Relaxed structures: AgCd2GaTe4

In AgCd2GaTe4, every Cd atom was replaced by Ca, Mn or Cu. Each began in the structure of AgCd2GaTe4, and the atoms and the lattice relaxed within its symmetry.

AgMn2GaTe4 (I-42m), held on the lattice of AgCd2GaTe4, spin-polarized, relaxed in PBEsol (VASP):
{"group": "I-42m", "cell": {"a": 6.382, "c": 12.577}, "sites": [["Ag", "2a", 0, 0, 0], ["Ga", "2b", 0, 0, 0.5], ["Mn", "4d", 0, 0.5, 0.25], ["Te", "8i", 0.2419, 0.2419, 0.6254]]}
